Relaxed point defects in MoSiAl3Cr (P4mm)

Each is one defect in a periodic cell, named by the atoms that it adds and removes. Nearby atoms may have rearranged, and its site needn't be the most stable one. Unless it was free, the lattice is the bulk crystal's, which may come from another functional.

One Mo vacancy (Al30Cr10Mo9Si10), relaxed in r2SCAN:
59
Lattice="3.2221 -9.6662 0 -6.4441 3.2221 8.4637 -19.3324 -6.4441 16.9275" pbc="T T T"
Si 1.57 -8.009 1.281
Al 0.007 -9.659 2.657
Al 0.004 -6.427 2.651
Cr -1.618 -8.05 4.056
Cr -1.616 -4.84 4.056
Al -3.222 -6.444 5.387
Al -3.228 -9.613 5.613
Al -3.216 -3.275 5.613
Al -4.79 -11.307 7.039
Al -4.833 -1.611 7.038
Al -4.685 -7.905 7.147
Al -4.683 -4.981 7.147
Mo -6.421 -9.65 8.483
Mo -6.441 -6.444 8.509
Mo -9.666 -3.222 8.467
Mo -6.428 -3.245 8.483
Mo -6.444 0.003 8.508
Si -8.048 -11.277 9.693
Si -8.055 -8.055 9.695
Si -8.062 -4.833 9.693
Si -8.055 -1.618 9.693
Si -8.101 1.57 9.745
Al -9.67 -12.905 11.115
Al -9.673 -9.673 11.121
Al -9.65 -6.448 11.115
Al -9.666 -3.222 11.065
Al -9.683 0.004 11.115
Cr -11.272 -4.827 12.52
Cr -11.271 -1.616 12.52
Cr -11.277 -11.313 12.579
Cr -11.242 -8.054 12.579
Cr -8.055 -8.055 12.597
Al -12.991 -12.948 14.077
Al -12.888 -9.666 14.052
Al -12.786 -6.384 14.077
Al -12.835 -3.216 14.077
Al -12.829 -0.103 14.077
Al -14.543 -11.248 15.503
Al -14.47 -8.012 15.503
Al -14.499 -4.833 15.502
Al -14.529 -1.655 15.503
Al -14.648 -14.65 15.611
Mo -16.126 -9.643 16.947
Mo -16.133 -3.238 16.947
Mo -16.11 -12.891 16.972
Mo -16.113 -6.444 16.972
Si -17.721 -11.277 18.159
Si -17.68 -8.101 18.208
Si -17.675 -4.792 18.208
Si -17.721 -1.604 18.156
Al -19.339 -9.66 19.585
Al -19.332 -6.444 19.622
Al -19.326 -3.229 19.585
Cr -20.979 -8.056 21.043
Cr -20.944 -4.798 21.043
Cr -17.721 -11.277 21.061
Al -22.614 -6.341 22.54
Al -22.607 -3.228 22.541
Al -24.316 -4.685 24.075

One Cr vacancy (Al30Cr9Mo10Si10, net moment 3.7 μB), relaxed in r2SCAN:
59
Lattice="3.2221 -9.6662 0 -6.4441 3.2221 8.4637 -19.3324 -6.4441 16.9275" pbc="T T T"
Si 1.578 -8.088 1.292
Al -0.14 -9.818 2.698
Al -0.066 -6.393 2.716
Cr -1.607 -8.04 4.12
Cr -1.694 -4.702 4.123
Al -3.064 -9.815 5.515
Al -3.381 -3.073 5.515
Al -3.222 -6.444 5.595
Al -4.773 -8.14 7.049
Al -4.798 -11.285 7.059
Al -4.825 -4.798 7.059
Al -4.833 -1.611 7.26
Mo -6.444 -9.689 8.485
Mo -6.421 -6.444 8.485
Mo -9.666 -3.222 8.514
Mo -6.444 -3.212 8.576
Mo -6.434 0 8.576
Si -8.055 -8.055 9.552
Si -8.056 -11.276 9.739
Si -8.055 -4.834 9.739
Si -8.057 1.611 9.739
Si -8.088 -1.578 9.756
Al -9.6 -12.939 11.18
Al -9.526 -9.514 11.161
Al -9.514 -6.584 11.161
Al -9.666 -3.222 11.151
Al -9.818 0.14 11.161
Cr -11.146 -11.194 12.587
Cr -11.293 -8.051 12.584
Cr -11.194 -4.964 12.587
Cr -11.282 -1.626 12.584
Al -12.739 0.159 13.979
Al -12.827 -12.805 14.057
Al -12.888 -9.666 14.059
Al -12.949 -6.528 14.057
Al -12.805 -3.283 14.057
Al -14.559 -14.414 15.513
Al -14.534 -11.27 15.523
Al -14.584 -8.115 15.513
Al -14.499 -4.833 15.461
Al -14.414 -1.551 15.513
Mo -16.134 -6.444 16.948
Mo -16.111 -3.199 16.948
Mo -16.12 -12.888 17.04
Mo -16.11 -9.676 17.04
Mo -19.332 -6.444 16.978
Si -17.688 -8.022 18.219
Si -17.72 -4.833 18.203
Si -17.688 -1.644 18.219
Si -17.721 -11.277 18.304
Al -19.281 -9.6 19.644
Al -19.332 -6.444 19.615
Al -19.383 -3.288 19.644
Cr -20.928 -8.059 21.047
Cr -17.721 -11.277 21.066
Cr -21.075 -4.916 21.051
Al -22.704 -6.603 22.443
Al -22.638 -3.161 22.521
Al -24.173 -4.868 23.987

One Al vacancy (Al29Cr10Mo10Si10), relaxed in r2SCAN:
59
Lattice="3.2221 -9.6662 0 -6.4441 3.2221 8.4637 -19.3324 -6.4441 16.9275" pbc="T T T"
Si 1.611 -8.055 1.212
Al 0.007 -9.681 2.657
Al 0.033 -6.472 2.676
Cr -1.62 -8.088 4.117
Cr -1.578 -4.842 4.117
Al -3.298 -9.73 5.596
Al -3.222 -6.444 5.583
Al -3.146 -3.158 5.596
Al -4.927 -11.36 7.03
Al -4.864 -8.042 7.033
Al -4.82 -4.802 7.033
Al -4.833 -1.611 7.052
Mo -6.445 -9.691 8.507
Mo -6.463 -6.425 8.481
Mo -6.469 -3.221 8.507
Mo -6.464 -0.019 8.481
Mo -9.666 -3.222 8.658
Si -8.069 -11.259 9.749
Si -8.055 -8.055 9.7
Si -8.042 -4.851 9.749
Si -8.037 -1.598 9.749
Si -8.056 1.611 9.676
Al -9.699 -12.861 11.14
Al -9.673 -9.651 11.12
Al -9.694 -6.477 11.14
Al -9.639 0.033 11.14
Al -9.666 -3.222 11.184
Cr -11.319 -11.225 12.574
Cr -11.33 -8.097 12.574
Cr -8.055 -8.055 12.573
Cr -11.31 -4.824 12.581
Cr -11.268 -1.578 12.581
Al -12.872 -12.889 14.034
Al -12.905 -6.443 14.034
Al -12.887 0.016 14.034
Al -12.952 -3.146 14.06
Al -14.468 -14.512 15.496
Al -14.405 -11.194 15.494
Al -14.416 -8.149 15.494
Al -14.499 -4.833 15.516
Al -14.582 -1.517 15.494
Mo -16.091 -12.87 16.945
Mo -16.092 -6.464 16.945
Mo -19.332 -6.444 16.945
Mo -16.086 -9.667 16.97
Mo -16.11 -3.197 16.97
Si -17.722 -8.056 18.14
Si -17.721 -4.833 18.14
Si -17.721 -11.277 18.164
Si -17.74 -1.624 18.213
Al -19.317 -9.659 19.584
Al -19.332 -6.444 19.572
Al -19.348 -3.229 19.584
Cr -17.721 -11.277 21.037
Cr -20.891 -8.013 21.037
Cr -20.902 -4.886 21.037
Al -22.556 -6.461 22.498
Al -22.491 -3.298 22.523
Al -24.179 -4.865 23.96

One Si vacancy (Al30Cr10Mo10Si9, net moment 5.7 μB), relaxed in r2SCAN:
59
Lattice="3.2221 -9.6662 0 -6.4441 3.2221 8.4637 -19.3324 -6.4441 16.9275" pbc="T T T"
Mo -0.016 -0.005 0.014
Si 1.646 -8.059 1.263
Al 0 -9.666 2.689
Al -0.007 -6.513 2.694
Cr -1.706 -8.12 4.115
Cr -1.611 -4.833 4.105
Al -3.293 -9.731 5.634
Al -3.259 -6.413 5.599
Al -3.191 -3.185 5.599
Al -4.833 -11.277 7.135
Al -4.849 -8.048 7.099
Al -4.872 -4.798 7.066
Al -4.826 -1.595 7.099
Mo -6.444 -6.444 8.542
Mo -6.455 -9.669 8.552
Mo -9.663 -3.233 8.552
Mo -6.433 -3.219 8.552
Mo -6.447 0.011 8.552
Si -8.09 -8.051 9.727
Si -8.08 -11.25 9.758
Si -8.082 -4.858 9.758
Si -8.055 -1.611 9.787
Si -8.028 1.636 9.758
Al -9.868 -9.458 11.132
Al -9.874 -6.646 11.132
Al -9.666 -12.888 11.153
Al -9.735 -3.215 11.157
Al -9.659 0.069 11.157
Cr -11.269 -11.247 12.609
Cr -8.085 -8.047 12.609
Cr -11.285 -4.863 12.609
Cr -11.342 -1.516 12.579
Cr -11.277 -8.055 12.76
Al -12.851 -12.919 14.063
Al -12.817 -9.601 14.098
Al -12.824 -6.515 14.098
Al -12.888 -3.222 14.059
Al -12.953 0.071 14.098
Al -14.464 -11.239 15.53
Al -14.461 -4.869 15.53
Al -14.499 -14.499 15.578
Al -14.506 -8.071 15.563
Al -14.483 -1.618 15.563
Mo -16.115 -12.873 16.942
Mo -16.106 -6.46 16.942
Mo -16.095 -3.217 16.942
Mo -16.11 -9.666 17.006
Si -17.696 -11.305 18.222
Si -17.718 -8.021 18.191
Si -17.725 -1.646 18.191
Al -19.263 -9.673 19.621
Al -19.124 -6.242 19.596
Al -19.13 -3.43 19.596
Cr -20.848 -7.99 21.042
Cr -20.879 -1.706 21.042
Cr -20.913 -4.841 21.073
Al -22.555 -6.444 22.523
Al -22.585 -3.259 22.526
Al -24.201 -4.872 23.994
